Relaxed crystal structures

LiGeBO4 (I212121), relaxed in r2SCAN:
{"group": "I2_12_12_1", "cell": {"a": 6.005, "b": 6.182, "c": 6.665}, "sites": [["Li", "4a", 0.4366, 0, 0.25], ["B", "4b", 0.25, 0.3935, 0], ["Ge", "4c", 0, 0.25, 0.3205], ["O", "8d", 0.2539, 0.2566, 0.1837], ["O", "8d", 0.544, 0.9705, -0.0148]]}

Li2GaBO4 (Pc), relaxed in r2SCAN:
{"group": "Pn", "cell": {"a": 6.086, "b": 4.964, "c": 4.71, "beta": 90.32}, "sites": [["B", "2a", 0.125, 0.8188, 0], ["Ga", "2a", 0.3723, 0.3199, -0.0043], ["Li", "2a", 0.6258, 0.8455, 0.9886], ["Li", "2a", 0.8779, 0.3126, 0.9922], ["O", "2a", 0.1175, 0.8047, 0.3139], ["O", "2a", 0.4213, 0.3077, 0.3849], ["O", "2a", 0.6348, 0.8952, 0.404], ["O", "2a", 0.8272, 0.3237, 0.3999]]}

LiZn2BO4 (Pc), relaxed in PBEsol:
{"group": "Pn", "cell": {"a": 5.886, "b": 5.222, "c": 4.857, "beta": 90.27}, "sites": [["B", "2a", 0, 0.8244, 0.99], ["Zn", "2a", 0.5002, 0.8551, 0.9867], ["Zn", "2a", 0.2463, 0.3333, 0.9875], ["Li", "2a", 0.7533, 0.3252, 0.9852], ["O", "2a", 0.2073, 0.69, 0.8827], ["O", "2a", 0.7924, 0.6862, 0.8888], ["O", "2a", 0.9982, 0.0948, 0.8903], ["O", "2a", 0.5028, 0.1836, 0.7942]]}
